Relaxed point defects in Al2SbP (I-42d)

Each is one defect in a periodic cell, named by the atoms that it adds and removes. Nearby atoms may have rearranged, and its site needn't be the most stable one. Unless it was free, the lattice is the bulk crystal's, which may come from another functional.

One interstitial Li atom (Al64LiP32Sb32, charge +1), relaxed in r2SCAN:
129
Lattice="0 -11.6563 -11.5694 -11.6563 0 -11.5694 11.6563 0 -11.5694" pbc="T T T"
Al -1.452 -10.412 -30.367
P -0.004 -11.651 -28.918
Al -4.601 -10.198 -27.479
Al 1.243 -10.199 -27.481
Al -1.226 -7.292 -27.49
P -0.002 -8.752 -26.039
Al -7.292 -9.98 -24.588
Al -1.457 -9.989 -24.593
Al 4.382 -9.986 -24.593
Al 1.522 -7.568 -24.644
Al -4.371 -7.52 -24.595
Al -1.463 -4.157 -24.644
P -2.92 -8.756 -23.151
Sb 0.047 -5.873 -23.205
P 2.93 -8.756 -23.135
P 8.742 -8.743 -23.137
P -2.918 -2.925 -23.121
P 2.911 -2.916 -23.138
Al -9.976 -10.199 -21.69
Al -4.149 -10.213 -21.697
Al 1.68 -10.208 -21.701
Al 7.508 -10.194 -21.694
Al -7.53 -7.295 -21.689
Al -1.674 -7.332 -21.711
Al 4.154 -7.283 -21.696
Al -4.279 -4.375 -21.695
Li -1.512 -4.366 -21.701
Al 1.699 -4.378 -21.695
Al -1.677 -1.408 -21.679
Sb -5.822 -8.737 -20.258
P -2.915 -5.818 -20.268
P 2.907 -11.653 -20.244
P -8.727 -11.647 -20.25
P 8.735 -11.645 -20.233
Sb 0.004 -8.746 -20.246
Sb 5.826 -8.743 -20.246
P 2.913 -5.832 -20.246
P 8.741 -5.83 -20.246
Sb 0.044 -2.878 -20.19
Al -7.269 -10.415 -18.799
Al -1.459 -10.43 -18.805
Al 4.369 -10.423 -18.803
Al -10.204 -7.065 -18.804
Al -4.381 -7.072 -18.793
Al 1.458 -7.064 -18.8
Al 7.284 -7.061 -18.804
Al -7.301 -4.603 -18.793
Al 4.378 -4.595 -18.807
Al -4.378 -1.224 -18.794
Al -1.458 -4.59 -18.743
Al 1.515 -1.18 -18.749
Sb -8.739 -8.741 -17.358
Sb -2.908 -8.741 -17.357
Sb 2.91 -8.744 -17.352
Sb 8.738 -8.742 -17.351
P -5.826 -5.823 -17.357
P 5.826 -5.831 -17.358
P 0.006 -5.837 -17.344
Sb -2.924 -2.904 -17.341
Sb 2.923 -2.921 -17.344
Al -4.594 -10.198 -15.912
Al 1.226 -10.199 -15.91
Al -7.05 -7.296 -15.916
Al -1.233 -7.293 -15.899
Al 4.594 -7.287 -15.913
Al -10.427 -4.375 -15.919
Al -4.601 -4.372 -15.899
Al 1.229 -4.367 -15.901
Al 7.056 -4.368 -15.921
Al -7.064 -1.462 -15.906
Al -1.228 -1.457 -15.901
Al 4.606 -1.454 -15.906
P -5.82 -8.744 -14.461
P -0.001 -8.748 -14.456
P 5.822 -8.745 -14.463
Sb -8.733 -5.825 -14.477
Sb -2.915 -5.829 -14.464
Sb 2.909 -5.833 -14.468
Sb 8.733 -5.841 -14.48
P -5.832 -2.915 -14.457
P -0.003 -2.915 -14.457
P 5.831 -2.921 -14.46
Sb -2.92 -0.003 -14.468
Sb 2.917 -0.004 -14.463
Al -1.464 -9.974 -13.015
Al -4.366 -7.509 -13.016
Al 1.454 -7.51 -13.015
Al -7.284 -4.152 -13.013
Al -1.462 -4.149 -13.014
Al 4.351 -4.141 -13.029
Al -10.195 -1.685 -13.02
Al -4.368 -1.685 -13.016
Al 1.457 -1.681 -13.018
Al 7.279 -1.671 -13.03
P 2.907 -8.75 -11.571
Sb 5.79 -5.854 -11.599
Sb -5.826 -5.829 -11.569
Sb -0.002 -5.828 -11.57
P -2.916 -2.916 -11.569
P 2.908 -2.915 -11.57
Sb -5.831 -0.003 -11.574
Sb -0.002 -0.003 -11.57
Sb 5.834 -0.007 -11.563
Al -1.684 -7.281 -10.126
Al -4.144 -4.375 -10.125
Al 1.677 -4.375 -10.127
Al -7.504 -1.459 -10.125
Al -1.684 -1.459 -10.126
Al 4.126 -1.446 -10.132
Sb -0.003 -8.742 -8.682
P 2.908 -5.83 -8.677
Sb -5.827 -2.917 -8.682
Sb -0.003 -2.917 -8.682
Sb 5.791 -2.89 -8.654
P -2.914 -0.003 -8.679
Al -1.457 -4.596 -7.237
Al -4.371 -1.237 -7.235
Al 1.449 -1.236 -7.236
P -0.002 -5.83 -5.79
Sb -2.914 -2.917 -5.788
Sb 2.909 -2.912 -5.783
P -5.821 -0.001 -5.786
P -0.002 0 -5.788
P 5.82 0 -5.782
Al -1.234 -1.46 -4.351
P 0.004 -2.912 -2.901
Sb -2.91 -0.003 -2.896
Sb 2.907 -0.002 -2.896
Sb 0.006 0 -0.005
